Relaxed structures: Au3TaSe4

In Au3TaSe4, a fraction x of the Se atoms was replaced by S. Every composition used one cell of 8 atoms with 4 of these sites, and the atoms and the lattice relaxed.

Au3TaSe4 (P-43m), relaxed in PBEsol (VASP):
{"group": "P-43m", "cell": {"a": 6.011}, "sites": [["Au", "3c", 0, 0.5, 0.5], ["Se", "4e", 0.2599, 0.2599, 0.2599], ["Ta", "1b", 0.5, 0.5, 0.5]]}

Au3TaSe3S (R3m), relaxed in HSE06 (VASP):
{"group": "R3m", "cell": {"a": 8.499, "c": 10.733}, "sites": [["Au", "9b", 0.0014, 0.5007, 0.9974], ["S", "3a", 0, 0, 0.2834], ["Se", "9b", 0.0141, 0.5071, 0.2415], ["Ta", "3a", 0, 0, 0.5]]}

Au3TaSe3S (R3m), relaxed in PBEsol (VASP):
{"group": "R3m", "cell": {"a": 8.347, "c": 10.562}, "sites": [["Au", "9b", 0.002, 0.501, 0.9974], ["S", "3a", 0, 0, 0.2784], ["Se", "9b", 0.0055, 0.5027, 0.2431], ["Ta", "3a", 0, 0, 0.5002]]}

Au3TaSe2S2 (Cmm2), relaxed in PBEsol (VASP):
{"group": "Cmm2", "cell": {"a": 8.211, "b": 8.56, "c": 5.931}, "sites": [["Au", "2b", 0, 0.5, 0.9986], ["Au", "4c", 0.25, 0.25, 0.4928], ["S", "4e", 0, 0.2777, 0.2681], ["Se", "4d", 0.2489, 0, 0.7399], ["Ta", "2b", 0, 0.5, 0.4997]]}

Au3TaSe2S2 (Cmm2), relaxed in r2SCAN (VASP):
{"group": "Cmm2", "cell": {"a": 8.317, "b": 8.654, "c": 5.999}, "sites": [["Au", "2b", 0, 0.5, 0.9965], ["Au", "4c", 0.25, 0.25, 0.4925], ["S", "4e", 0, 0.2803, 0.2713], ["Se", "4d", 0.2483, 0.5, 0.7378], ["Ta", "2b", 0, 0.5, 0.5005]]}

Au3TaSeS3 (R3m), relaxed in PBEsol (VASP):
{"group": "R3m", "cell": {"a": 8.422, "c": 10.005}, "sites": [["Au", "9b", 0.1675, 0.335, 0.336], ["S", "9b", 0.0306, 0.5153, 0.2473], ["Se", "3a", 0, 0, 0.2496], ["Ta", "3a", 0, 0, 0.5003]]}

Au3TaSeS3 (R3m), relaxed in r2SCAN (VASP):
{"group": "R3m", "cell": {"a": 8.52, "c": 10.124}, "sites": [["Au", "9b", 0.1672, 0.3343, 0.3363], ["S", "9b", 0.034, 0.517, 0.2463], ["Se", "3a", 0, 0, 0.252], ["Ta", "3a", 0, 0, 0.5001]]}

Au3TaS4 (P-43m), relaxed in HSE06 (VASP):
{"group": "P-43m", "cell": {"a": 5.963}, "sites": [["Au", "3c", 0, 0.5, 0.5], ["S", "4e", 0.2737, 0.2737, 0.2737], ["Ta", "1b", 0.5, 0.5, 0.5]]}

Au3TaS4 (P-43m), relaxed in PBEsol (VASP):
{"group": "P-43m", "cell": {"a": 5.863}, "sites": [["Au", "3c", 0, 0.5, 0.5], ["S", "4e", 0.2683, 0.2683, 0.2683], ["Ta", "1b", 0.5, 0.5, 0.5]]}
